Relaxed structures: P3221 SiO2(10-10) on Pnma SnSe(100)

4 cells of SiO2(10-10) on 6 of SnSe(100), with [1-210] along [012]; the film is strained by +4.7% and +3.5% in the plane and −1.8% along its normal. The learned potential PET-MAD placed the film on the substrate, for up to three pairs of terminations. DFT then relaxed up to 6 Å on each side of the interface, with the rest of the substrate held and the rest of the film rigid, and the same atoms of each slab alone.

The interface (120 O, 48 Se, 60 Si and 48 Sn atoms), relaxed in r2SCAN+rVV10:
276
Lattice="4.1122 9.2161 0 -12.3366 0 0 0 0 56" pbc="T T F"
Sn -9.268 4.126 6.557
Sn -5.156 4.126 6.557
Sn -1.044 4.126 6.557
Sn -5.156 8.734 6.557
Sn -1.044 8.734 6.557
Sn 3.068 8.734 6.557
Se -7.212 2.27 6.862
Se -3.1 2.27 6.862
Se 1.012 2.27 6.862
Se -7.212 6.878 6.862
Se -3.1 6.878 6.862
Se 1.012 6.878 6.862
Se -9.27 4.575 9.259
Se -5.158 4.575 9.259
Se -1.045 4.575 9.259
Se -5.158 9.184 9.259
Se -1.045 9.184 9.259
Se 3.067 9.184 9.259
Sn -11.327 1.81 9.561
Sn -7.215 1.81 9.561
Sn -3.103 1.81 9.561
Sn -7.215 6.418 9.561
Sn -3.103 6.418 9.561
Sn 1.01 6.418 9.561
Sn -9.252 2.869 12.321
Sn -5.14 2.869 12.321
Sn -1.028 2.869 12.321
Sn -5.14 7.477 12.321
Sn -1.028 7.477 12.321
Sn 3.084 7.477 12.321
Se -11.309 0.089 12.656
Se -7.196 0.089 12.656
Se -3.084 0.089 12.656
Se -7.196 4.697 12.656
Se -3.084 4.697 12.656
Se 1.028 4.697 12.656
Se -9.252 2.393 15.046
Se -5.14 2.393 15.046
Se -1.028 2.393 15.046
Se -5.14 7.001 15.046
Se -1.028 7.001 15.046
Se 3.084 7.001 15.046
Sn -11.309 0.565 15.381
Sn -7.196 0.565 15.381
Sn -3.084 0.565 15.381
Sn -7.196 5.173 15.381
Sn -3.084 5.173 15.381
Sn 1.028 5.173 15.381
Sn -9.252 4.043 18.064
Sn -5.14 4.043 18.064
Sn -1.028 4.043 18.064
Sn -5.14 8.651 18.064
Sn -1.028 8.651 18.064
Sn 3.084 8.651 18.064
Se -11.309 2.216 18.399
Se -7.196 2.216 18.399
Se -3.084 2.216 18.399
Se -7.196 6.824 18.399
Se -3.084 6.824 18.399
Se 1.028 6.824 18.399
Se -9.252 4.519 20.789
Se -5.14 4.519 20.789
Se -1.028 4.519 20.789
Se -5.14 9.128 20.789
Se -1.028 9.128 20.789
Se 3.084 9.128 20.789
Sn -11.309 1.739 21.124
Sn -7.196 1.739 21.124
Sn -3.084 1.739 21.124
Sn -7.196 6.347 21.124
Sn -3.084 6.347 21.124
Sn 1.028 6.347 21.124
Sn -5.173 3.364 23.463
Sn -5.005 7.743 23.459
Sn -9.245 3.191 23.663
Sn -1.028 3.118 23.844
Se 1 4.895 23.938
Se -7.222 4.981 24.001
Se -3.063 4.991 24.029
Se -11.376 0.086 24.122
Sn 2.687 7.733 24.375
Se -7.247 0.047 24.49
Sn -1.024 7.544 24.49
Se -3.186 0.395 25.582
Se -9.457 3.098 26.429
Se -0.724 2.667 26.645
Sn -11.021 0.84 26.664
Se -1.001 6.526 27.02
Se 2.829 6.811 26.962
Sn -2.925 4.567 27.308
Sn 0.864 4.757 27.44
Sn -6.613 5.689 27.455
Sn -7.963 1.075 27.753
Se -5.882 2.864 27.957
Se -4.211 7.026 28.014
Sn 1.83 9.058 27.979
O 0.179 8.796 29.073
O -2.025 4.258 29.171
O -9.083 1.743 29.322
O -7.086 6.253 29.32
O -11.629 1.124 29.808
O -9.573 5.725 30.029
O -2.322 8.507 29.961
Si -0.659 0.318 30.07
Si 1.4 4.883 30.061
Si -3.502 7.403 30.145
Si -5.529 2.861 30.19
Si -0.808 9.02 30.314
Si -10.258 1.861 30.368
O -4.366 3.95 30.353
Si -8.19 6.476 30.426
Si -2.843 4.484 30.521
O -8.573 8.057 30.63
O -5.067 1.388 30.689
O -10.704 3.403 30.65
O -2.94 6.078 30.884
O -1.689 1.137 31.002
O -6.811 3.397 31.032
O 0.32 5.688 30.963
O -4.724 8.047 30.996
O -0.311 8.196 31.625
O -9.811 1.196 31.778
O -2.232 3.667 31.779
O -7.658 5.862 31.829
Si -1.787 2.191 32.245
Si 0.223 6.772 32.182
Si -4.934 9.061 32.246
Si -6.98 4.452 32.26
O -7.559 0.132 32.828
O -0.294 2.326 32.834
O -5.498 4.712 32.85
O 1.708 6.979 32.811
O -2.846 1.568 33.294
O -7.987 3.779 33.331
O -0.796 6.178 33.29
O -5.916 8.383 33.338
O -5.426 1.271 33.954
O -10.577 3.597 33.964
O -3.374 5.883 33.967
O -8.523 8.197 33.954
Si -6.689 0.279 34.188
Si 0.524 2.58 34.199
Si -4.629 4.886 34.197
Si 2.562 7.186 34.178
Si -3.978 1.835 34.428
Si -9.118 4.139 34.428
Si -1.922 6.444 34.428
Si -7.062 8.748 34.428
O -11.257 1.136 34.66
O -4.061 3.44 34.66
O -9.201 5.744 34.66
O -2.005 8.049 34.66
O -7.727 0.899 35.267
O -0.531 3.203 35.267
O -5.671 5.507 35.267
O 1.526 7.811 35.267
O -3.541 1.08 35.79
O -8.681 3.384 35.79
O -1.485 5.688 35.79
O -6.625 7.992 35.79
Si -7.974 2.047 36.378
Si -0.778 4.351 36.378
Si -5.918 6.655 36.378
Si 1.278 8.96 36.378
O -1.367 0.108 36.966
O -6.507 2.412 36.966
O 0.69 4.716 36.966
O -4.451 7.02 36.966
O -8.992 1.469 37.493
O -1.796 3.773 37.493
O -6.936 6.077 37.493
O 0.26 8.381 37.493
O -11.607 1.296 38.098
O -4.41 3.6 38.098
O -9.551 5.904 38.098
O -2.354 8.208 38.098
Si -0.517 0.282 38.332
Si -5.657 2.586 38.332
Si 1.539 4.89 38.332
Si -3.601 7.194 38.332
Si -10.146 1.835 38.573
Si -2.95 4.139 38.573
Si -8.09 6.444 38.573
Si -0.894 8.748 38.573
O -5.089 1.136 38.805
O -10.229 3.44 38.805
O -3.033 5.744 38.805
O -8.173 8.049 38.805
O -1.559 0.899 39.412
O -6.699 3.203 39.412
O 0.497 5.507 39.412
O -4.643 7.811 39.412
O -9.709 1.08 39.935
O -2.513 3.384 39.935
O -7.653 5.688 39.935
O -0.457 7.992 39.935
Si -1.806 2.047 40.523
Si -6.946 4.351 40.523
Si 0.25 6.655 40.523
Si -4.89 8.96 40.523
O -7.535 0.108 41.111
O -0.339 2.412 41.111
O -5.479 4.716 41.111
O 1.717 7.02 41.111
O -2.824 1.469 41.638
O -7.964 3.773 41.638
O -0.768 6.077 41.638
O -5.908 8.381 41.638
O -5.438 1.296 42.243
O -10.579 3.6 42.243
O -3.382 5.904 42.243
O -8.523 8.208 42.243
Si -6.685 0.282 42.477
Si 0.511 2.586 42.477
Si -4.629 4.89 42.477
Si 2.567 7.194 42.477
Si -3.978 1.835 42.718
Si -9.118 4.139 42.718
Si -1.922 6.444 42.718
Si -7.062 8.748 42.718
O -11.257 1.136 42.95
O -4.061 3.44 42.95
O -9.201 5.744 42.95
O -2.005 8.049 42.95
O -7.727 0.899 43.557
O -0.531 3.203 43.557
O -5.671 5.507 43.557
O 1.526 7.811 43.557
O -3.541 1.074 44.078
O -8.681 3.378 44.078
O -1.485 5.682 44.078
O -6.625 7.986 44.078
Si -7.952 2.055 44.665
Si -0.756 4.359 44.665
Si -5.896 6.663 44.665
Si 1.3 8.967 44.665
O -1.352 0.127 45.253
O -6.492 2.431 45.253
O 0.704 4.736 45.253
O -4.436 7.04 45.253
O -8.919 1.471 45.821
O -1.723 3.775 45.821
O -6.863 6.079 45.821
O 0.333 8.383 45.821
O -11.516 1.185 46.304
O -4.319 3.489 46.304
O -9.46 5.793 46.304
O -2.263 8.097 46.304
Si -0.462 0.244 46.597
Si -5.603 2.548 46.597
Si 1.594 4.852 46.597
Si -3.546 7.156 46.597
Si -10.127 1.793 46.863
Si -2.93 4.097 46.863
Si -8.07 6.401 46.863
Si -0.874 8.705 46.863
O -5.13 1.081 47.074
O -10.27 3.385 47.074
O -3.074 5.689 47.074
O -8.214 7.993 47.074
O -1.4 0.994 47.702
O -6.54 3.298 47.702
O 0.656 5.602 47.702
O -4.484 7.906 47.702
O -9.695 1.014 48.224
O -2.499 3.318 48.224
O -7.639 5.623 48.224
O -0.443 7.927 48.224
Si -8.446 0.055 48.55
Si -1.25 2.359 48.55
Si -6.39 4.663 48.55
Si 0.806 6.967 48.55
O -7.268 0.404 49.429
O -0.072 2.708 49.429
O -5.212 5.012 49.429
O 1.984 7.316 49.429

The strained slab of P3221 SiO2(10-10) alone (120 O and 60 Si atoms), relaxed in r2SCAN+rVV10:
180
Lattice="4.1122 9.2161 0 -12.3366 0 0 0 0 34.56" pbc="T T F"
O -2.631 3.418 6.93
O -0.596 8.054 6.914
O -8.042 1.914 7.646
O -5.986 6.521 7.654
O -5.109 2.622 7.842
O -3.056 7.236 7.844
O -10.971 1.344 7.873
O -8.912 5.946 7.877
Si -3.636 3.46 8.077
Si -1.586 8.079 8.073
Si -9.445 1.908 8.432
Si -6.445 1.904 8.366
Si -7.391 6.52 8.436
Si -4.387 6.509 8.369
Si -12.076 0.466 8.623
O -4.196 4.95 8.639
Si -10.017 5.069 8.629
O -6.26 0.347 8.653
O -9.822 3.506 8.699
O -7.769 8.119 8.692
O -1.057 0.949 9.318
O 1.001 5.555 9.319
O -2.878 2.923 9.542
O -0.815 7.533 9.53
O -6.857 2.86 9.644
O -9.446 0.96 9.743
O -4.796 7.453 9.656
O -7.392 5.581 9.755
Si -1.864 2.045 10.377
Si 0.192 6.655 10.373
Si -6.865 4.207 10.493
Si -4.808 8.808 10.492
O -7.511 0.001 11.114
O -0.445 2.561 11.06
O -5.453 4.609 11.112
O 1.61 7.169 11.06
O -2.781 1.439 11.599
O -7.998 3.865 11.583
O -0.728 6.051 11.595
O -5.943 8.474 11.581
O -5.431 1.289 12.201
O -10.567 3.567 12.17
O -3.375 5.897 12.202
O -8.511 8.175 12.17
Si -6.674 0.279 12.448
Si 0.477 2.596 12.411
Si -4.618 4.887 12.447
Si 2.533 7.204 12.411
Si -3.979 1.84 12.675
Si -9.119 4.144 12.675
Si -1.923 6.449 12.675
Si -7.063 8.752 12.675
O -11.258 1.141 12.907
O -4.061 3.445 12.907
O -9.202 5.749 12.907
O -2.005 8.053 12.907
O -7.728 0.904 13.514
O -0.531 3.208 13.514
O -5.671 5.512 13.514
O 1.525 7.816 13.514
O -3.542 1.085 14.037
O -8.682 3.389 14.037
O -1.486 5.693 14.037
O -6.626 7.997 14.037
Si -7.975 2.052 14.625
Si -0.778 4.356 14.625
Si -5.919 6.66 14.625
Si 1.278 8.965 14.625
O -1.367 0.113 15.213
O -6.508 2.417 15.213
O 0.689 4.721 15.213
O -4.452 7.025 15.213
O -8.993 1.474 15.74
O -1.796 3.778 15.74
O -6.937 6.082 15.74
O 0.26 8.386 15.74
O -11.607 1.301 16.345
O -4.411 3.605 16.345
O -9.551 5.909 16.345
O -2.355 8.213 16.345
Si -0.517 0.287 16.578
Si -5.658 2.591 16.578
Si 1.539 4.895 16.578
Si -3.602 7.199 16.578
Si -10.147 1.84 16.82
Si -2.951 4.144 16.82
Si -8.091 6.449 16.82
Si -0.895 8.752 16.82
O -5.089 1.141 17.052
O -10.23 3.445 17.052
O -3.033 5.749 17.052
O -8.174 8.053 17.052
O -1.559 0.904 17.659
O -6.699 3.208 17.659
O 0.497 5.512 17.659
O -4.643 7.816 17.659
O -9.71 1.085 18.182
O -2.514 3.389 18.182
O -7.654 5.693 18.182
O -0.457 7.997 18.182
Si -1.806 2.052 18.77
Si -6.947 4.356 18.77
Si 0.25 6.66 18.77
Si -4.891 8.965 18.77
O -7.536 0.113 19.358
O -0.339 2.417 19.358
O -5.48 4.721 19.358
O 1.717 7.025 19.358
O -2.824 1.474 19.885
O -7.965 3.778 19.885
O -0.768 6.082 19.885
O -5.909 8.386 19.885
O -5.439 1.301 20.49
O -10.579 3.605 20.49
O -3.383 5.909 20.49
O -8.523 8.213 20.49
Si -6.686 0.287 20.723
Si 0.511 2.591 20.723
Si -4.63 4.895 20.723
Si 2.567 7.199 20.723
Si -3.979 1.84 20.965
Si -9.119 4.144 20.965
Si -1.923 6.449 20.965
Si -7.063 8.752 20.965
O -11.258 1.141 21.197
O -4.061 3.445 21.197
O -9.202 5.749 21.197
O -2.005 8.053 21.197
O -7.728 0.904 21.803
O -0.531 3.208 21.803
O -5.671 5.512 21.803
O 1.525 7.816 21.803
O -3.542 1.079 22.325
O -8.682 3.383 22.325
O -1.485 5.687 22.325
O -6.626 7.991 22.325
Si -7.953 2.06 22.912
Si -0.757 4.364 22.912
Si -5.897 6.668 22.912
Si 1.299 8.973 22.912
O -1.353 0.132 23.5
O -6.493 2.436 23.5
O 0.703 4.74 23.5
O -4.437 7.045 23.5
O -8.92 1.476 24.068
O -1.724 3.78 24.068
O -6.864 6.084 24.068
O 0.332 8.388 24.068
O -11.517 1.19 24.55
O -4.32 3.494 24.55
O -9.46 5.798 24.55
O -2.264 8.102 24.55
Si -0.463 0.249 24.844
Si -5.603 2.553 24.844
Si 1.593 4.857 24.844
Si -3.547 7.161 24.844
Si -10.127 1.798 25.11
Si -2.931 4.102 25.11
Si -8.071 6.406 25.11
Si -0.875 8.71 25.11
O -5.13 1.086 25.321
O -10.271 3.39 25.321
O -3.074 5.694 25.321
O -8.214 7.998 25.321
O -1.4 0.999 25.949
O -6.541 3.303 25.949
O 0.656 5.607 25.949
O -4.485 7.911 25.949
O -9.696 1.02 26.471
O -2.499 3.324 26.471
O -7.64 5.628 26.471
O -0.443 7.932 26.471
Si -8.447 0.06 26.796
Si -1.251 2.364 26.796
Si -6.391 4.668 26.796
Si 0.805 6.972 26.796
O -7.269 0.409 27.675
O -0.073 2.713 27.675
O -5.213 5.017 27.675
O 1.984 7.321 27.675

The interface (120 O, 48 Se, 60 Si and 48 Sn atoms), relaxed in r2SCAN+rVV10:
276
Lattice="4.1122 9.2161 0 -12.3366 0 0 0 0 56" pbc="T T F"
Sn -9.268 4.126 6.839
Sn -5.156 4.126 6.839
Sn -1.044 4.126 6.839
Sn -5.156 8.734 6.839
Sn -1.044 8.734 6.839
Sn 3.068 8.734 6.839
Se -7.212 2.27 7.144
Se -3.1 2.27 7.144
Se 1.012 2.27 7.144
Se -7.212 6.878 7.144
Se -3.1 6.878 7.144
Se 1.012 6.878 7.144
Se -9.27 4.575 9.541
Se -5.158 4.575 9.541
Se -1.045 4.575 9.541
Se -5.158 9.184 9.541
Se -1.045 9.184 9.541
Se 3.067 9.184 9.541
Sn -11.327 1.81 9.843
Sn -7.215 1.81 9.843
Sn -3.103 1.81 9.843
Sn -7.215 6.418 9.843
Sn -3.103 6.418 9.843
Sn 1.01 6.418 9.843
Sn -9.252 2.869 12.603
Sn -5.14 2.869 12.603
Sn -1.028 2.869 12.603
Sn -5.14 7.477 12.603
Sn -1.028 7.477 12.603
Sn 3.084 7.477 12.603
Se -11.309 0.089 12.938
Se -7.196 0.089 12.938
Se -3.084 0.089 12.938
Se -7.196 4.697 12.938
Se -3.084 4.697 12.938
Se 1.028 4.697 12.938
Se -9.252 2.393 15.328
Se -5.14 2.393 15.328
Se -1.028 2.393 15.328
Se -5.14 7.001 15.328
Se -1.028 7.001 15.328
Se 3.084 7.001 15.328
Sn -11.309 0.565 15.663
Sn -7.196 0.565 15.663
Sn -3.084 0.565 15.663
Sn -7.196 5.173 15.663
Sn -3.084 5.173 15.663
Sn 1.028 5.173 15.663
Sn -9.252 4.043 18.346
Sn -5.14 4.043 18.346
Sn -1.028 4.043 18.346
Sn -5.14 8.651 18.346
Sn -1.028 8.651 18.346
Sn 3.084 8.651 18.346
Se -11.309 2.216 18.681
Se -7.196 2.216 18.681
Se -3.084 2.216 18.681
Se -7.196 6.824 18.681
Se -3.084 6.824 18.681
Se 1.028 6.824 18.681
Se -9.252 4.519 21.071
Se -5.14 4.519 21.071
Se -1.028 4.519 21.071
Se -5.14 9.128 21.071
Se -1.028 9.128 21.071
Se 3.084 9.128 21.071
Sn -11.309 1.739 21.406
Sn -7.196 1.739 21.406
Sn -3.084 1.739 21.406
Sn -7.196 6.347 21.406
Sn -3.084 6.347 21.406
Sn 1.028 6.347 21.406
Sn -9.284 3.18 23.667
Sn -0.98 7.757 24.011
Sn -0.868 2.928 24.055
Se -7.151 4.774 24.167
Sn -5.002 7.588 24.157
Sn -5.141 2.835 24.321
Sn 2.993 7.613 24.289
Se -7.196 0.273 24.388
Se -11.213 0.138 24.512
Se 1.084 4.759 24.534
Se -2.98 4.685 24.577
Se -3.096 0.237 24.805
Se -1.062 7.26 26.739
Se -0.864 2.432 26.779
Sn -7.271 4.982 27.047
Se -4.997 7.043 26.987
Se -9.123 7.194 26.996
Se -5.166 2.871 27.079
Sn -2.904 5.454 27.075
Sn -11.407 0.439 27.184
Se -9.344 2.625 27.323
Sn -7.507 0.408 27.585
Sn -3.119 1.422 27.722
Sn 0.966 5.883 27.939
O -2.426 2.698 29.298
O -6.969 5.236 29.265
O -8.664 0.524 29.428
Si -2.445 4.275 29.434
O 0.651 7.41 29.378
Si -9.339 1.965 29.529
Si 0.063 8.867 29.543
O -1.556 8.938 29.926
O -10.91 2.022 30.022
Si -7.389 6.532 29.968
O -3.827 4.769 30.141
O -8.923 6.91 30.176
O -1.174 4.955 30.254
O -8.447 2.921 30.522
O -6.312 7.513 30.597
O -3.3 0.454 30.739
O -0.671 0.825 31.239
O -5.854 3.317 31.191
O 1.334 5.487 31.215
O -3.672 7.779 31.218
Si -2.428 8.832 31.317
Si 0.568 1.869 31.391
Si -4.606 4.3 31.473
Si -0.152 4.88 31.533
Si 2.538 6.519 31.513
Si -7.27 2.652 31.61
Si -5.116 7.271 31.717
Si -2.1 0.276 31.791
O -7.043 1.066 31.829
O 0.016 3.31 31.897
O -5.137 5.699 32.115
O 2.101 7.912 32.189
O -3.523 3.557 32.43
O -8.636 5.788 32.398
O -1.413 8.235 32.439
O -10.712 1.295 32.475
O -0.698 5.712 32.819
O -7.753 3.341 33.006
O -5.64 8.062 33.012
O -2.552 1.1 33.095
Si -1.245 7.069 33.539
Si -10.495 0.156 33.586
Si -3.299 2.445 33.583
Si -8.422 4.694 33.582
O -4.772 2.103 34.164
O -9.905 4.402 34.166
O -2.706 6.728 34.166
O -7.849 8.991 34.162
O -9.481 0.732 34.688
O -2.285 3.036 34.688
O -7.425 5.34 34.688
O -0.228 7.644 34.688
O -6.866 0.905 35.293
O 0.33 3.209 35.293
O -4.81 5.513 35.293
O 2.386 7.817 35.293
Si -5.62 1.919 35.526
Si 1.577 4.223 35.526
Si -3.563 6.527 35.526
Si 3.633 8.831 35.526
Si -8.327 0.366 35.768
Si -1.13 2.67 35.768
Si -6.271 4.974 35.768
Si 0.926 7.278 35.768
O -1.048 1.065 36
O -6.188 3.369 36
O 1.008 5.673 36
O -4.132 7.977 36
O -4.578 1.302 36.606
O -9.718 3.606 36.606
O -2.522 5.91 36.606
O -7.662 8.214 36.606
O -8.764 1.121 37.13
O -1.567 3.425 37.13
O -6.708 5.729 37.13
O 0.489 8.033 37.13
Si -4.331 0.153 37.718
Si -9.471 2.458 37.718
Si -2.275 4.762 37.718
Si -7.415 7.066 37.718
O -10.938 2.093 38.306
O -3.742 4.397 38.306
O -8.882 6.701 38.306
O -1.686 9.005 38.306
O -3.313 0.732 38.833
O -8.453 3.036 38.833
O -1.257 5.34 38.833
O -6.397 7.644 38.833
O -0.698 0.905 39.438
O -5.838 3.209 39.438
O 1.358 5.513 39.438
O -3.782 7.817 39.438
Si 0.549 1.919 39.671
Si -4.592 4.223 39.671
Si 2.605 6.527 39.671
Si -2.535 8.831 39.671
Si -2.158 0.366 39.913
Si -7.299 2.67 39.913
Si -0.102 4.974 39.913
Si -5.242 7.278 39.913
O -7.216 1.065 40.145
O -0.02 3.369 40.145
O -5.16 5.673 40.145
O 2.036 7.977 40.145
O -10.746 1.302 40.751
O -3.55 3.606 40.751
O -8.69 5.91 40.751
O -1.494 8.214 40.751
O -2.596 1.121 41.275
O -7.736 3.425 41.275
O -0.54 5.729 41.275
O -5.68 8.033 41.275
Si -10.499 0.153 41.862
Si -3.303 2.458 41.862
Si -8.443 4.762 41.862
Si -1.246 7.066 41.862
O -4.77 2.093 42.451
O -9.91 4.397 42.451
O -2.714 6.701 42.451
O -7.854 9.005 42.451
O -9.481 0.732 42.977
O -2.285 3.036 42.977
O -7.425 5.34 42.977
O -0.228 7.644 42.977
O -6.866 0.905 43.583
O 0.33 3.209 43.583
O -4.81 5.513 43.583
O 2.386 7.817 43.583
Si -5.62 1.919 43.816
Si 1.577 4.223 43.816
Si -3.563 6.527 43.816
Si 3.633 8.831 43.816
Si -8.328 0.367 44.054
Si -1.131 2.671 44.054
Si -6.272 4.975 44.054
Si 0.925 7.279 44.054
O -1.038 1.066 44.303
O -6.178 3.37 44.303
O 1.018 5.674 44.303
O -4.122 7.978 44.303
O -4.593 1.302 44.913
O -9.733 3.606 44.913
O -2.537 5.91 44.913
O -7.677 8.214 44.913
O -8.789 1.125 45.407
O -1.592 3.429 45.407
O -6.732 5.732 45.407
O 0.464 8.037 45.407
Si -4.393 0.125 46.009
Si -9.533 2.429 46.009
Si -2.337 4.734 46.009
Si -7.477 7.038 46.009
O -10.973 2.135 46.634
O -3.777 4.439 46.634
O -8.917 6.743 46.634
O -1.721 9.048 46.634
O -3.326 0.701 47.126
O -8.466 3.005 47.126
O -1.27 5.309 47.126
O -6.41 7.613 47.126
O -0.868 1.453 47.769
O -6.008 3.757 47.769
O 1.188 6.061 47.769
O -3.952 8.365 47.769
Si -1.974 0.366 47.859
Si -7.114 2.67 47.859
Si 0.082 4.974 47.859
Si -5.058 7.278 47.859
Si 0.706 1.958 48.155
Si -4.434 4.262 48.155
Si 2.763 6.566 48.155
Si -2.378 8.87 48.155
O -6.86 1.28 48.516
O 0.337 3.584 48.516
O -4.804 5.888 48.516
O 2.393 8.192 48.516
O -10.839 1.117 49.147
O -3.642 3.421 49.147
O -8.783 5.725 49.147
O -1.586 8.03 49.147

The strained slab of P3221 SiO2(10-10) alone (120 O and 60 Si atoms), relaxed in r2SCAN+rVV10:
180
Lattice="4.1122 9.2161 0 -12.3366 0 0 0 0 34.56" pbc="T T F"
O -6.697 5.265 7.54
O 0.509 7.581 7.525
O -8.758 0.562 7.709
O -1.57 2.867 7.708
Si -9.321 1.812 8.347
Si -2.123 4.123 8.343
Si -7.256 6.457 8.283
Si -0.061 8.759 8.281
O -10.873 2.179 8.549
O -8.808 6.789 8.548
O -1.615 9.08 8.543
O -3.673 4.495 8.555
O -3.271 0.606 9.091
O -8.405 2.917 9.083
O -1.2 5.226 9.073
O -6.346 7.521 9.081
O -0.654 0.972 9.738
O -5.802 3.295 9.714
O 1.4 5.598 9.711
O -3.73 7.879 9.737
Si 0.589 1.978 9.907
Si -4.548 4.285 9.91
Si 2.658 6.584 9.904
Si -2.486 8.885 9.902
Si -2.084 0.387 10.186
Si -7.219 2.694 10.183
Si -0.02 5.004 10.179
Si -5.165 7.303 10.182
O -7.083 1.105 10.471
O 0.106 3.415 10.475
O -5.044 5.713 10.482
O 2.162 8.013 10.477
O -10.674 1.308 10.944
O -3.48 3.601 10.942
O -8.618 5.9 10.941
O -1.418 8.216 10.945
O -2.586 1.139 11.527
O -7.721 3.441 11.527
O -0.526 5.753 11.52
O -5.671 8.059 11.52
Si -10.476 0.186 12.096
Si -3.278 2.484 12.098
Si -8.417 4.786 12.098
Si -1.222 7.097 12.096
O -4.751 2.15 12.688
O -9.89 4.449 12.688
O -2.693 6.755 12.688
O -7.835 9.063 12.688
O -9.465 0.776 13.213
O -2.269 3.08 13.213
O -7.409 5.384 13.213
O -0.213 7.689 13.213
O -6.85 0.95 13.819
O 0.346 3.254 13.819
O -4.794 5.558 13.819
O 2.402 7.862 13.819
Si -5.604 1.963 14.052
Si 1.593 4.267 14.052
Si -3.547 6.571 14.052
Si 3.649 8.875 14.052
Si -8.311 0.41 14.293
Si -1.114 2.714 14.293
Si -6.255 5.018 14.293
Si 0.942 7.322 14.293
O -1.032 1.109 14.525
O -6.172 3.413 14.525
O 1.024 5.717 14.525
O -4.116 8.021 14.525
O -4.562 1.347 15.132
O -9.702 3.651 15.132
O -2.506 5.955 15.132
O -7.646 8.259 15.132
O -8.748 1.165 15.655
O -1.552 3.469 15.655
O -6.692 5.773 15.655
O 0.505 8.077 15.655
Si -4.315 0.198 16.243
Si -9.455 2.502 16.243
Si -2.259 4.806 16.243
Si -7.399 7.11 16.243
O -10.922 2.138 16.831
O -3.726 4.441 16.831
O -8.866 6.746 16.831
O -1.67 9.05 16.831
O -3.297 0.776 17.358
O -8.437 3.08 17.358
O -1.241 5.384 17.358
O -6.381 7.689 17.358
O -0.682 0.95 17.963
O -5.822 3.254 17.963
O 1.374 5.558 17.963
O -3.766 7.862 17.963
Si 0.565 1.963 18.197
Si -4.576 4.267 18.197
Si 2.621 6.571 18.197
Si -2.52 8.875 18.197
Si -2.142 0.41 18.438
Si -7.283 2.714 18.438
Si -0.086 5.018 18.438
Si -5.226 7.322 18.438
O -7.2 1.109 18.67
O -0.004 3.413 18.67
O -5.144 5.717 18.67
O 2.052 8.021 18.67
O -10.73 1.347 19.277
O -3.534 3.651 19.277
O -8.674 5.955 19.277
O -1.478 8.259 19.277
O -2.58 1.165 19.8
O -7.72 3.469 19.8
O -0.524 5.773 19.8
O -5.664 8.077 19.8
Si -10.483 0.198 20.388
Si -3.287 2.502 20.388
Si -8.427 4.806 20.388
Si -1.231 7.11 20.388
O -4.754 2.138 20.976
O -9.894 4.441 20.976
O -2.698 6.746 20.976
O -7.838 9.05 20.976
O -9.465 0.776 21.503
O -2.269 3.08 21.503
O -7.409 5.384 21.503
O -0.213 7.689 21.503
O -6.85 0.95 22.108
O 0.346 3.254 22.108
O -4.794 5.558 22.108
O 2.402 7.862 22.108
Si -5.604 1.963 22.342
Si 1.593 4.267 22.342
Si -3.547 6.571 22.342
Si 3.649 8.875 22.342
Si -8.312 0.411 22.58
Si -1.115 2.716 22.58
Si -6.255 5.02 22.58
Si 0.941 7.324 22.58
O -1.022 1.111 22.829
O -6.162 3.415 22.829
O 1.035 5.719 22.829
O -4.106 8.023 22.829
O -4.577 1.347 23.439
O -9.717 3.651 23.439
O -2.521 5.955 23.439
O -7.661 8.259 23.439
O -8.773 1.169 23.933
O -1.576 3.473 23.933
O -6.716 5.777 23.933
O 0.48 8.081 23.933
Si -4.377 0.17 24.535
Si -9.517 2.474 24.535
Si -2.321 4.778 24.535
Si -7.461 7.082 24.535
O -10.957 2.18 25.159
O -3.761 4.484 25.159
O -8.901 6.788 25.159
O -1.705 9.092 25.159
O -3.31 0.746 25.652
O -8.45 3.05 25.652
O -1.254 5.354 25.652
O -6.394 7.658 25.652
O -0.852 1.497 26.294
O -5.992 3.801 26.294
O 1.204 6.105 26.294
O -3.936 8.409 26.294
Si -1.958 0.41 26.385
Si -7.098 2.714 26.385
Si 0.098 5.018 26.385
Si -5.042 7.322 26.385
Si 0.722 2.002 26.68
Si -4.418 4.306 26.68
Si 2.779 6.61 26.68
Si -2.362 8.914 26.68
O -6.844 1.324 27.042
O 0.353 3.628 27.042
O -4.788 5.932 27.042
O 2.409 8.236 27.042
O -10.823 1.162 27.673
O -3.626 3.466 27.673
O -8.767 5.77 27.673
O -1.57 8.074 27.673
